Relaxed structures from a DFT study of these cases:
- a single Cu adatom on bare TiN(111), ending in Ti
- a 2-atom Cu cluster on bare TiN(111), ending in Ti
- a 3-atom Cu cluster on bare TiN(111), ending in Ti
- a 4-atom Cu cluster on bare TiN(111), ending in Ti
- a 5-atom Cu cluster on bare TiN(111), ending in Ti
- a 6-atom Cu cluster on bare TiN(111), ending in Ti

They can include metastable forms and reference structures, such as a clean host or a free molecule. Learned potentials proposed many of the starting structures, and made any amorphous part.

A slab (CuN36O12Ti48, net moment 5.9 μB), relaxed in PBEsol with the first 48 atoms held:
97
Lattice="10.3475 0 0 -5.1737 8.9612 0 0 0 26.7" pbc="T T F"
O 1.725 0 2
O 6.898 0 2
O -0.862 1.494 2
O 4.311 1.494 2
O 1.725 2.987 2
O 6.898 2.987 2
O -0.862 4.481 2
O 4.311 4.481 2
O -3.449 5.974 2
O 1.725 5.974 2
O -0.862 7.468 2
O 4.311 7.468 2
Ti 3.449 0 2.95
Ti 8.623 0 2.95
Ti 0.862 1.494 2.95
Ti 6.036 1.494 2.95
Ti -1.725 2.987 2.95
Ti 3.449 2.987 2.95
Ti 0.862 4.481 2.95
Ti 6.036 4.481 2.95
Ti -1.725 5.974 2.95
Ti 3.449 5.974 2.95
Ti -4.312 7.468 2.95
Ti 0.862 7.468 2.95
N 0 0 4.17
N 5.174 0 4.17
N 2.587 1.494 4.17
N 7.761 1.494 4.17
N 0 2.987 4.17
N 5.174 2.987 4.17
N -2.587 4.481 4.17
N 2.587 4.481 4.17
N 0 5.974 4.17
N 5.174 5.974 4.17
N -2.587 7.468 4.17
N 2.587 7.468 4.17
Ti 1.725 0 5.389
Ti 6.898 0 5.389
Ti -0.862 1.494 5.389
Ti 4.311 1.494 5.389
Ti 1.725 2.987 5.389
Ti 6.898 2.987 5.389
Ti -0.862 4.481 5.389
Ti 4.311 4.481 5.389
Ti -3.449 5.974 5.389
Ti 1.725 5.974 5.389
Ti -0.862 7.468 5.389
Ti 4.311 7.468 5.389
N 3.449 -0.001 6.612
N 8.625 0.003 6.613
N 0.864 1.49 6.613
N 6.037 1.497 6.613
N -1.724 2.988 6.612
N 3.451 2.984 6.613
N 0.864 4.478 6.61
N 6.032 4.48 6.613
N -1.728 5.974 6.61
N 3.449 5.974 6.612
N 0.864 7.47 6.609
N 6.032 7.468 6.613
Ti 0 0 7.844
Ti 5.178 0.003 7.838
Ti 2.588 1.491 7.844
Ti 7.762 1.496 7.844
Ti 0.004 2.984 7.839
Ti 5.174 2.987 7.844
Ti 2.587 4.475 7.839
Ti 7.755 4.482 7.839
Ti 0 5.974 7.832
Ti 5.171 5.974 7.844
Ti -2.593 7.465 7.838
Ti 2.588 7.473 7.838
N 1.726 0.002 9.067
N 6.905 0.012 9.059
N 4.309 1.493 9.067
N 9.483 1.494 9.067
N 1.731 2.975 9.06
N 6.899 2.986 9.067
N -0.864 4.478 9.053
N 4.312 4.482 9.067
N 1.728 5.974 9.053
N 6.884 5.974 9.059
N -0.864 7.47 9.053
N 4.312 7.466 9.067
Ti 0.861 4.483 10.135
Ti -1.722 5.974 10.134
Ti 0.861 7.465 10.133
Ti 3.449 8.96 10.15
Ti 0.861 1.495 10.151
Ti 6.035 1.493 10.15
Ti -1.72 2.994 10.154
Ti 3.449 2.989 10.151
Ti 6.037 4.481 10.151
Ti 3.441 5.974 10.154
Ti -4.31 7.468 10.151
Ti -1.72 8.954 10.155
Cu -0.002 5.981 12.01

A slab (CuN36O12Ti48, net moment 5.9 μB), relaxed in PBEsol with the first 48 atoms held:
97
Lattice="10.3475 0 0 -5.1737 8.9612 0 0 0 26.7" pbc="T T F"
O 1.725 0 2
O 6.898 0 2
O -0.862 1.494 2
O 4.311 1.494 2
O 1.725 2.987 2
O 6.898 2.987 2
O -0.862 4.481 2
O 4.311 4.481 2
O -3.449 5.974 2
O 1.725 5.974 2
O -0.862 7.468 2
O 4.311 7.468 2
Ti 3.449 0 2.95
Ti 8.623 0 2.95
Ti 0.862 1.494 2.95
Ti 6.036 1.494 2.95
Ti -1.725 2.987 2.95
Ti 3.449 2.987 2.95
Ti 0.862 4.481 2.95
Ti 6.036 4.481 2.95
Ti -1.725 5.974 2.95
Ti 3.449 5.974 2.95
Ti -4.312 7.468 2.95
Ti 0.862 7.468 2.95
N 0 0 4.17
N 5.174 0 4.17
N 2.587 1.494 4.17
N 7.761 1.494 4.17
N 0 2.987 4.17
N 5.174 2.987 4.17
N -2.587 4.481 4.17
N 2.587 4.481 4.17
N 0 5.974 4.17
N 5.174 5.974 4.17
N -2.587 7.468 4.17
N 2.587 7.468 4.17
Ti 1.725 0 5.389
Ti 6.898 0 5.389
Ti -0.862 1.494 5.389
Ti 4.311 1.494 5.389
Ti 1.725 2.987 5.389
Ti 6.898 2.987 5.389
Ti -0.862 4.481 5.389
Ti 4.311 4.481 5.389
Ti -3.449 5.974 5.389
Ti 1.725 5.974 5.389
Ti -0.862 7.468 5.389
Ti 4.311 7.468 5.389
N 3.45 0 6.613
N 8.624 0 6.613
N 0.866 1.488 6.611
N 6.035 1.494 6.613
N 3.449 2.986 6.612
N 8.622 2.986 6.61
N 0.864 4.481 6.61
N 6.029 4.481 6.611
N -1.725 5.976 6.611
N 3.449 5.975 6.613
N -4.312 7.467 6.613
N 0.866 7.474 6.611
Ti 0.002 0.001 7.845
Ti 5.176 -0.001 7.845
Ti 2.585 1.492 7.845
Ti 7.761 1.494 7.839
Ti 0.006 2.977 7.833
Ti 5.173 2.99 7.845
Ti 2.588 4.481 7.839
Ti 7.748 4.481 7.833
Ti 0.006 5.985 7.832
Ti 5.173 5.972 7.845
Ti -2.587 7.468 7.84
Ti 2.585 7.47 7.845
N -0.862 4.481 9.017
N 1.722 0.005 9.068
N -0.859 1.488 9.064
N 4.312 1.494 9.067
N 1.728 2.981 9.063
N 6.891 2.988 9.063
N 4.317 4.481 9.069
N 1.728 5.981 9.063
N 6.891 5.974 9.063
N -0.859 7.473 9.064
N 4.312 7.468 9.067
N 1.722 8.957 9.068
Ti 8.622 0.002 10.15
Ti 6.04 1.494 10.149
Ti -1.718 3 10.136
Ti 0.852 4.481 10.133
Ti -1.717 5.961 10.136
Ti -4.308 7.467 10.149
Ti 0.859 1.498 10.157
Ti 3.447 2.989 10.15
Ti 6.04 4.481 10.157
Ti 3.447 5.973 10.15
Ti 0.859 7.462 10.157
Ti -1.726 8.959 10.15
Cu -0.847 4.481 12.021

A slab (CuN36O12Ti48, net moment 7.8 μB), relaxed in r2SCAN+rVV10 with the first 48 atoms held:
97
Lattice="10.3475 0 0 -5.1737 8.9612 0 0 0 26.7" pbc="T T F"
O 1.725 0 2
O 6.898 0 2
O -0.862 1.494 2
O 4.311 1.494 2
O 1.725 2.987 2
O 6.898 2.987 2
O -0.862 4.481 2
O 4.311 4.481 2
O -3.449 5.974 2
O 1.725 5.974 2
O -0.862 7.468 2
O 4.311 7.468 2
Ti 3.449 0 2.95
Ti 8.623 0 2.95
Ti 0.862 1.494 2.95
Ti 6.036 1.494 2.95
Ti -1.725 2.987 2.95
Ti 3.449 2.987 2.95
Ti 0.862 4.481 2.95
Ti 6.036 4.481 2.95
Ti -1.725 5.974 2.95
Ti 3.449 5.974 2.95
Ti -4.312 7.468 2.95
Ti 0.862 7.468 2.95
N 0 0 4.17
N 5.174 0 4.17
N 2.587 1.494 4.17
N 7.761 1.494 4.17
N 0 2.987 4.17
N 5.174 2.987 4.17
N -2.587 4.481 4.17
N 2.587 4.481 4.17
N 0 5.974 4.17
N 5.174 5.974 4.17
N -2.587 7.468 4.17
N 2.587 7.468 4.17
Ti 1.725 0 5.389
Ti 6.898 0 5.389
Ti -0.862 1.494 5.389
Ti 4.311 1.494 5.389
Ti 1.725 2.987 5.389
Ti 6.898 2.987 5.389
Ti -0.862 4.481 5.389
Ti 4.311 4.481 5.389
Ti -3.449 5.974 5.389
Ti 1.725 5.974 5.389
Ti -0.862 7.468 5.389
Ti 4.311 7.468 5.389
N 3.449 0.001 6.629
N 8.624 0.002 6.629
N 0.864 1.492 6.629
N 6.037 1.496 6.629
N -1.725 2.987 6.629
N 3.45 2.985 6.629
N 0.863 4.479 6.625
N 6.034 4.481 6.629
N -1.727 5.974 6.625
N 3.45 5.974 6.629
N 0.863 7.47 6.625
N 6.034 7.468 6.629
Ti 0 0 7.871
Ti 5.176 0.002 7.866
Ti 2.587 1.493 7.871
Ti 7.761 1.494 7.871
Ti 0.003 2.986 7.866
Ti 5.174 2.987 7.87
Ti 2.587 4.478 7.866
Ti 7.758 4.482 7.866
Ti 0 5.974 7.858
Ti 5.173 5.974 7.871
Ti -2.589 7.466 7.866
Ti 2.587 7.471 7.866
N 1.727 0.004 9.087
N 6.905 0.013 9.081
N 4.307 1.493 9.087
N 9.481 1.494 9.087
N 1.732 2.975 9.081
N 6.901 2.984 9.087
N -0.862 4.481 9.079
N 4.313 4.485 9.087
N 1.725 5.974 9.079
N 6.884 5.974 9.081
N -0.862 7.468 9.079
N 4.313 7.464 9.087
Ti 0.857 1.496 10.214
Ti 6.03 1.492 10.215
Ti -1.719 2.996 10.217
Ti 3.45 2.993 10.214
Ti 0.864 4.478 10.191
Ti 6.04 4.477 10.214
Ti -1.728 5.974 10.191
Ti 3.439 5.974 10.217
Ti -4.307 7.472 10.214
Ti 0.864 7.47 10.191
Ti -1.719 8.952 10.217
Ti 3.45 8.955 10.215
Cu -0.002 5.978 12.063

A slab (CuN36O12Ti48, net moment 7 μB), relaxed in RPBE with the first 48 atoms held:
97
Lattice="10.3475 0 0 -5.1737 8.9612 0 0 0 26.7" pbc="T T F"
O 1.725 0 2
O 6.898 0 2
O -0.862 1.494 2
O 4.311 1.494 2
O 1.725 2.987 2
O 6.898 2.987 2
O -0.862 4.481 2
O 4.311 4.481 2
O -3.449 5.974 2
O 1.725 5.974 2
O -0.862 7.468 2
O 4.311 7.468 2
Ti 3.449 0 2.95
Ti 8.623 0 2.95
Ti 0.862 1.494 2.95
Ti 6.036 1.494 2.95
Ti -1.725 2.987 2.95
Ti 3.449 2.987 2.95
Ti 0.862 4.481 2.95
Ti 6.036 4.481 2.95
Ti -1.725 5.974 2.95
Ti 3.449 5.974 2.95
Ti -4.312 7.468 2.95
Ti 0.862 7.468 2.95
N 0 0 4.17
N 5.174 0 4.17
N 2.587 1.494 4.17
N 7.761 1.494 4.17
N 0 2.987 4.17
N 5.174 2.987 4.17
N -2.587 4.481 4.17
N 2.587 4.481 4.17
N 0 5.974 4.17
N 5.174 5.974 4.17
N -2.587 7.468 4.17
N 2.587 7.468 4.17
Ti 1.725 0 5.389
Ti 6.898 0 5.389
Ti -0.862 1.494 5.389
Ti 4.311 1.494 5.389
Ti 1.725 2.987 5.389
Ti 6.898 2.987 5.389
Ti -0.862 4.481 5.389
Ti 4.311 4.481 5.389
Ti -3.449 5.974 5.389
Ti 1.725 5.974 5.389
Ti -0.862 7.468 5.389
Ti 4.311 7.468 5.389
N 3.449 0 6.661
N 8.624 0.002 6.662
N 0.863 1.492 6.662
N 6.037 1.496 6.662
N -1.725 2.987 6.661
N 3.451 2.985 6.662
N 0.863 4.479 6.659
N 6.034 4.481 6.662
N -1.727 5.974 6.659
N 3.449 5.974 6.661
N 0.863 7.47 6.658
N 6.034 7.468 6.662
Ti 0 0 7.925
Ti 5.176 0.002 7.919
Ti 2.587 1.493 7.924
Ti 7.761 1.494 7.924
Ti 0.003 2.986 7.92
Ti 5.174 2.987 7.924
Ti 2.587 4.478 7.92
Ti 7.758 4.482 7.92
Ti 0 5.974 7.912
Ti 5.173 5.974 7.924
Ti -2.589 7.466 7.919
Ti 2.587 7.471 7.919
N 1.726 0.002 9.167
N 6.904 0.011 9.161
N 4.309 1.494 9.167
N 9.483 1.494 9.167
N 1.731 2.977 9.161
N 6.9 2.985 9.167
N -0.863 4.479 9.16
N 4.312 4.483 9.167
N 1.727 5.974 9.16
N 6.886 5.974 9.161
N -0.863 7.47 9.16
N 4.313 7.466 9.167
Ti 0.86 1.495 10.304
Ti 6.034 1.493 10.304
Ti -1.722 2.991 10.309
Ti 3.45 2.99 10.304
Ti 0.863 4.479 10.287
Ti 6.038 4.479 10.304
Ti -1.726 5.974 10.287
Ti 3.444 5.974 10.309
Ti -4.31 7.469 10.304
Ti 0.863 7.469 10.287
Ti -1.722 8.957 10.308
Ti 3.449 8.959 10.304
Cu 0 5.978 12.258

A slab (Cu2N36O12Ti48, net moment 3.5 μB), relaxed in PBEsol with the first 48 atoms held:
98
Lattice="10.3475 0 0 -5.1737 8.9612 0 0 0 26.7" pbc="T T F"
O 1.725 0 2
O 6.898 0 2
O -0.862 1.494 2
O 4.311 1.494 2
O 1.725 2.987 2
O 6.898 2.987 2
O -0.862 4.481 2
O 4.311 4.481 2
O -3.449 5.974 2
O 1.725 5.974 2
O -0.862 7.468 2
O 4.311 7.468 2
Ti 3.449 0 2.95
Ti 8.623 0 2.95
Ti 0.862 1.494 2.95
Ti 6.036 1.494 2.95
Ti -1.725 2.987 2.95
Ti 3.449 2.987 2.95
Ti 0.862 4.481 2.95
Ti 6.036 4.481 2.95
Ti -1.725 5.974 2.95
Ti 3.449 5.974 2.95
Ti -4.312 7.468 2.95
Ti 0.862 7.468 2.95
N 0 0 4.17
N 5.174 0 4.17
N 2.587 1.494 4.17
N 7.761 1.494 4.17
N 0 2.987 4.17
N 5.174 2.987 4.17
N -2.587 4.481 4.17
N 2.587 4.481 4.17
N 0 5.974 4.17
N 5.174 5.974 4.17
N -2.587 7.468 4.17
N 2.587 7.468 4.17
Ti 1.725 0 5.389
Ti 6.898 0 5.389
Ti -0.862 1.494 5.389
Ti 4.311 1.494 5.389
Ti 1.725 2.987 5.389
Ti 6.898 2.987 5.389
Ti -0.862 4.481 5.389
Ti 4.311 4.481 5.389
Ti -3.449 5.974 5.389
Ti 1.725 5.974 5.389
Ti -0.862 7.468 5.389
Ti 4.311 7.468 5.389
N 3.453 0.008 6.609
N 8.623 0.003 6.614
N 0.865 1.494 6.613
N 6.041 1.501 6.612
N -1.718 2.984 6.611
N 3.451 2.99 6.614
N 0.867 4.477 6.611
N 6.034 4.483 6.611
N -1.723 5.976 6.607
N 3.444 5.977 6.612
N 0.865 7.473 6.61
N 6.03 7.471 6.609
Ti 0.002 -0.001 7.844
Ti 5.18 0.014 7.835
Ti 2.589 1.493 7.845
Ti 7.762 1.496 7.849
Ti 0.003 2.986 7.846
Ti 5.176 2.99 7.846
Ti 2.586 4.483 7.848
Ti 7.764 4.469 7.827
Ti 0.011 5.968 7.826
Ti 5.16 5.976 7.834
Ti -2.592 7.479 7.823
Ti 2.586 7.469 7.844
N 6.889 5.978 9.012
N -0.854 7.481 9.012
N 1.727 0.003 9.073
N 6.902 0.009 9.07
N -0.862 1.5 9.07
N 4.317 1.5 9.065
N 1.725 2.992 9.07
N 6.901 2.986 9.068
N -0.852 4.471 9.055
N 4.308 4.486 9.07
N 1.73 5.975 9.069
N 4.309 7.47 9.065
Ti 8.628 0.003 10.148
Ti 0.868 1.494 10.148
Ti 3.454 2.991 10.147
Ti 6.049 4.505 10.145
Ti -1.722 5.982 10.097
Ti 0.846 7.476 10.145
Ti 6.039 7.458 10.145
Ti -1.706 8.96 10.148
Ti 6.037 1.502 10.157
Ti -1.722 2.998 10.153
Ti 0.864 4.491 10.154
Ti 3.452 5.985 10.155
Cu -3.247 6.03 12.03
Cu -0.993 7.325 12.032

A slab (Cu2N36O12Ti48, net moment 5 μB), relaxed in PBEsol with the first 48 atoms held:
98
Lattice="10.3475 0 0 -5.1737 8.9612 0 0 0 26.7" pbc="T T F"
O 1.725 0 2
O 6.898 0 2
O -0.862 1.494 2
O 4.311 1.494 2
O 1.725 2.987 2
O 6.898 2.987 2
O -0.862 4.481 2
O 4.311 4.481 2
O -3.449 5.974 2
O 1.725 5.974 2
O -0.862 7.468 2
O 4.311 7.468 2
Ti 3.449 0 2.95
Ti 8.623 0 2.95
Ti 0.862 1.494 2.95
Ti 6.036 1.494 2.95
Ti -1.725 2.987 2.95
Ti 3.449 2.987 2.95
Ti 0.862 4.481 2.95
Ti 6.036 4.481 2.95
Ti -1.725 5.974 2.95
Ti 3.449 5.974 2.95
Ti -4.312 7.468 2.95
Ti 0.862 7.468 2.95
N 0 0 4.17
N 5.174 0 4.17
N 2.587 1.494 4.17
N 7.761 1.494 4.17
N 0 2.987 4.17
N 5.174 2.987 4.17
N -2.587 4.481 4.17
N 2.587 4.481 4.17
N 0 5.974 4.17
N 5.174 5.974 4.17
N -2.587 7.468 4.17
N 2.587 7.468 4.17
Ti 1.725 0 5.389
Ti 6.898 0 5.389
Ti -0.862 1.494 5.389
Ti 4.311 1.494 5.389
Ti 1.725 2.987 5.389
Ti 6.898 2.987 5.389
Ti -0.862 4.481 5.389
Ti 4.311 4.481 5.389
Ti -3.449 5.974 5.389
Ti 1.725 5.974 5.389
Ti -0.862 7.468 5.389
Ti 4.311 7.468 5.389
N 3.446 0 6.614
N 8.627 0.006 6.611
N 0.865 1.493 6.614
N 6.038 1.497 6.614
N -1.723 2.991 6.613
N 3.452 2.981 6.613
N 0.864 4.478 6.61
N 6.036 4.478 6.614
N -1.732 5.974 6.611
N 3.45 5.971 6.61
N 0.862 7.469 6.606
N 6.031 7.468 6.613
Ti -0.001 0.004 7.845
Ti 5.172 0.003 7.835
Ti 2.588 1.491 7.847
Ti 7.768 1.499 7.843
Ti 0.004 2.986 7.842
Ti 5.175 2.985 7.847
Ti 2.592 4.471 7.838
Ti 7.758 4.483 7.845
Ti -0.008 5.973 7.828
Ti 5.173 5.97 7.842
Ti -2.596 7.464 7.843
Ti 2.592 7.473 7.828
N 6.908 0.017 9.046
N 1.729 5.966 9.043
N -0.881 7.468 9.046
N -0.859 1.502 9.068
N 4.311 1.494 9.071
N 1.73 2.979 9.064
N 6.899 2.986 9.073
N -0.863 4.479 9.062
N 4.316 4.472 9.064
N 6.889 5.976 9.068
N 4.314 7.468 9.062
N -3.448 8.96 9.073
Ti 0.86 4.489 10.148
Ti 3.444 5.981 10.148
Ti 0.862 7.468 10.105
Ti 0.861 1.497 10.151
Ti 6.038 1.486 10.158
Ti -1.718 2.994 10.159
Ti 3.449 2.988 10.153
Ti 6.034 4.484 10.151
Ti -1.715 5.977 10.15
Ti 6.027 7.466 10.159
Ti -1.718 8.956 10.158
Ti 3.442 8.954 10.151
Cu 0.164 6.103 12.029
Cu 2.391 7.389 12.03

A slab (Cu2N36O12Ti48, net moment 4.9 μB), relaxed in PBEsol with the first 48 atoms held:
98
Lattice="10.3475 0 0 -5.1737 8.9612 0 0 0 26.7" pbc="T T F"
O 1.725 0 2
O 6.898 0 2
O -0.862 1.494 2
O 4.311 1.494 2
O 1.725 2.987 2
O 6.898 2.987 2
O -0.862 4.481 2
O 4.311 4.481 2
O -3.449 5.974 2
O 1.725 5.974 2
O -0.862 7.468 2
O 4.311 7.468 2
Ti 3.449 0 2.95
Ti 8.623 0 2.95
Ti 0.862 1.494 2.95
Ti 6.036 1.494 2.95
Ti -1.725 2.987 2.95
Ti 3.449 2.987 2.95
Ti 0.862 4.481 2.95
Ti 6.036 4.481 2.95
Ti -1.725 5.974 2.95
Ti 3.449 5.974 2.95
Ti -4.312 7.468 2.95
Ti 0.862 7.468 2.95
N 0 0 4.17
N 5.174 0 4.17
N 2.587 1.494 4.17
N 7.761 1.494 4.17
N 0 2.987 4.17
N 5.174 2.987 4.17
N -2.587 4.481 4.17
N 2.587 4.481 4.17
N 0 5.974 4.17
N 5.174 5.974 4.17
N -2.587 7.468 4.17
N 2.587 7.468 4.17
Ti 1.725 0 5.389
Ti 6.898 0 5.389
Ti -0.862 1.494 5.389
Ti 4.311 1.494 5.389
Ti 1.725 2.987 5.389
Ti 6.898 2.987 5.389
Ti -0.862 4.481 5.389
Ti 4.311 4.481 5.389
Ti -3.449 5.974 5.389
Ti 1.725 5.974 5.389
Ti -0.862 7.468 5.389
Ti 4.311 7.468 5.389
N 3.442 0 6.611
N 0.856 1.493 6.614
N 6.036 1.494 6.603
N -1.719 2.992 6.611
N 3.441 2.987 6.612
N 0.863 4.479 6.617
N 6.038 4.488 6.611
N -1.72 5.982 6.612
N 3.451 5.969 6.614
N 0.866 7.462 6.611
N 6.034 7.467 6.617
N 3.453 8.954 6.612
Ti 2.577 1.492 7.844
Ti 7.775 1.49 7.823
Ti -0.003 2.987 7.849
Ti 5.163 2.998 7.823
Ti -2.578 4.496 7.837
Ti 0.004 5.974 7.848
Ti 5.175 5.971 7.849
Ti -2.589 7.471 7.848
Ti 2.59 7.458 7.844
Ti -0.007 8.949 7.821
Ti 2.587 4.475 7.851
Ti 5.169 8.959 7.851
N 4.291 1.494 9.04
N 6.911 3.009 9.001
N 1.735 8.944 9.039
N 1.717 0 9.072
N 9.485 1.49 9.075
N 1.729 2.986 9.076
N -0.862 4.485 9.074
N 4.309 4.479 9.075
N -3.445 5.976 9.074
N 1.728 5.967 9.072
N -0.865 7.462 9.065
N 4.308 7.471 9.076
Ti 6.039 1.499 10.054
Ti 3.465 0.003 10.156
Ti 8.609 0.004 10.167
Ti 0.86 1.494 10.155
Ti 3.46 2.977 10.167
Ti 8.598 2.987 10.155
Ti 0.861 4.479 10.154
Ti 6.049 4.459 10.155
Ti -1.723 5.978 10.162
Ti 3.451 5.972 10.155
Ti 0.857 7.483 10.156
Ti 6.035 7.467 10.154
Cu 5.354 0.312 12.021
Cu 6.714 2.666 12.032

A slab (Cu2N36O12Ti48, net moment 6.9 μB), relaxed in r2SCAN+rVV10 with the first 48 atoms held:
98
Lattice="10.3475 0 0 -5.1737 8.9612 0 0 0 26.7" pbc="T T F"
O 1.725 0 2
O 6.898 0 2
O -0.862 1.494 2
O 4.311 1.494 2
O 1.725 2.987 2
O 6.898 2.987 2
O -0.862 4.481 2
O 4.311 4.481 2
O -3.449 5.974 2
O 1.725 5.974 2
O -0.862 7.468 2
O 4.311 7.468 2
Ti 3.449 0 2.95
Ti 8.623 0 2.95
Ti 0.862 1.494 2.95
Ti 6.036 1.494 2.95
Ti -1.725 2.987 2.95
Ti 3.449 2.987 2.95
Ti 0.862 4.481 2.95
Ti 6.036 4.481 2.95
Ti -1.725 5.974 2.95
Ti 3.449 5.974 2.95
Ti -4.312 7.468 2.95
Ti 0.862 7.468 2.95
N 0 0 4.17
N 5.174 0 4.17
N 2.587 1.494 4.17
N 7.761 1.494 4.17
N 0 2.987 4.17
N 5.174 2.987 4.17
N -2.587 4.481 4.17
N 2.587 4.481 4.17
N 0 5.974 4.17
N 5.174 5.974 4.17
N -2.587 7.468 4.17
N 2.587 7.468 4.17
Ti 1.725 0 5.389
Ti 6.898 0 5.389
Ti -0.862 1.494 5.389
Ti 4.311 1.494 5.389
Ti 1.725 2.987 5.389
Ti 6.898 2.987 5.389
Ti -0.862 4.481 5.389
Ti 4.311 4.481 5.389
Ti -3.449 5.974 5.389
Ti 1.725 5.974 5.389
Ti -0.862 7.468 5.389
Ti 4.311 7.468 5.389
N 3.447 0.001 6.628
N 8.626 0.005 6.627
N 0.864 1.493 6.63
N 6.037 1.496 6.628
N -1.724 2.99 6.629
N 3.451 2.983 6.63
N 0.864 4.479 6.625
N 6.036 4.479 6.63
N -1.73 5.974 6.627
N 3.45 5.972 6.625
N 0.862 7.468 6.622
N 6.033 7.468 6.628
Ti 0 0.001 7.869
Ti 5.173 0.002 7.86
Ti 2.588 1.492 7.873
Ti 7.764 1.497 7.869
Ti 0 2.986 7.867
Ti 5.174 2.985 7.873
Ti -2.588 4.481 7.869
Ti 2.589 4.477 7.862
Ti -0.004 5.973 7.854
Ti 5.174 5.974 7.867
Ti -2.592 7.467 7.868
Ti 2.59 7.471 7.854
N 1.726 -0.001 9.096
N 6.908 0.015 9.069
N -0.86 1.5 9.085
N 4.31 1.497 9.089
N 1.73 2.98 9.078
N 6.899 2.986 9.096
N -0.861 4.481 9.082
N 4.315 4.473 9.078
N 1.728 5.968 9.076
N 6.892 5.976 9.085
N -0.88 7.467 9.069
N 4.311 7.467 9.082
Ti 0.858 1.501 10.216
Ti 6.034 1.482 10.219
Ti -1.715 2.994 10.224
Ti 3.445 2.995 10.217
Ti 0.862 4.478 10.204
Ti 6.032 4.489 10.216
Ti -1.718 5.974 10.204
Ti 3.451 5.973 10.204
Ti 0.858 7.475 10.162
Ti 6.025 7.463 10.223
Ti -1.713 8.957 10.219
Ti 3.446 8.956 10.204
Cu 0.175 6.094 12.082
Cu 2.395 7.375 12.083

A slab (Cu2N36O12Ti48, net moment 6.1 μB), relaxed in RPBE with the first 48 atoms held:
98
Lattice="10.3475 0 0 -5.1737 8.9612 0 0 0 26.7" pbc="T T F"
O 1.725 0 2
O 6.898 0 2
O -0.862 1.494 2
O 4.311 1.494 2
O 1.725 2.987 2
O 6.898 2.987 2
O -0.862 4.481 2
O 4.311 4.481 2
O -3.449 5.974 2
O 1.725 5.974 2
O -0.862 7.468 2
O 4.311 7.468 2
Ti 3.449 0 2.95
Ti 8.623 0 2.95
Ti 0.862 1.494 2.95
Ti 6.036 1.494 2.95
Ti -1.725 2.987 2.95
Ti 3.449 2.987 2.95
Ti 0.862 4.481 2.95
Ti 6.036 4.481 2.95
Ti -1.725 5.974 2.95
Ti 3.449 5.974 2.95
Ti -4.312 7.468 2.95
Ti 0.862 7.468 2.95
N 0 0 4.17
N 5.174 0 4.17
N 2.587 1.494 4.17
N 7.761 1.494 4.17
N 0 2.987 4.17
N 5.174 2.987 4.17
N -2.587 4.481 4.17
N 2.587 4.481 4.17
N 0 5.974 4.17
N 5.174 5.974 4.17
N -2.587 7.468 4.17
N 2.587 7.468 4.17
Ti 1.725 0 5.389
Ti 6.898 0 5.389
Ti -0.862 1.494 5.389
Ti 4.311 1.494 5.389
Ti 1.725 2.987 5.389
Ti 6.898 2.987 5.389
Ti -0.862 4.481 5.389
Ti 4.311 4.481 5.389
Ti -3.449 5.974 5.389
Ti 1.725 5.974 5.389
Ti -0.862 7.468 5.389
Ti 4.311 7.468 5.389
N 3.448 0 6.662
N 8.626 0.004 6.66
N 0.864 1.493 6.663
N 6.037 1.495 6.662
N -1.724 2.989 6.661
N 3.451 2.984 6.663
N 0.864 4.479 6.658
N 6.036 4.479 6.663
N -1.729 5.974 6.66
N 3.45 5.973 6.658
N 0.862 7.468 6.656
N 6.034 7.468 6.661
Ti -0.001 0.002 7.923
Ti 5.174 -0.001 7.916
Ti 2.589 1.493 7.926
Ti 7.765 1.496 7.922
Ti 0.001 2.987 7.921
Ti 5.173 2.985 7.925
Ti -2.588 4.482 7.923
Ti 2.588 4.478 7.918
Ti -0.003 5.974 7.911
Ti 5.174 5.973 7.921
Ti -2.591 7.465 7.922
Ti 2.588 7.47 7.911
N 1.727 -0.001 9.172
N 6.906 0.013 9.153
N -0.86 1.502 9.165
N 4.311 1.494 9.169
N 1.729 2.981 9.161
N 6.898 2.985 9.171
N -0.863 4.479 9.163
N 4.315 4.473 9.161
N 1.729 5.967 9.158
N 6.89 5.976 9.164
N -0.877 7.468 9.153
N 4.314 7.467 9.164
Ti 0.86 1.498 10.302
Ti 6.035 1.486 10.31
Ti -1.721 2.993 10.312
Ti 3.448 2.99 10.305
Ti 0.858 4.483 10.3
Ti 6.034 4.485 10.302
Ti -1.721 5.975 10.295
Ti 3.45 5.979 10.3
Ti 0.862 7.468 10.271
Ti 6.03 7.467 10.312
Ti -1.717 8.958 10.31
Ti 3.447 8.958 10.294
Cu 0.128 6.096 12.273
Cu 2.416 7.417 12.273
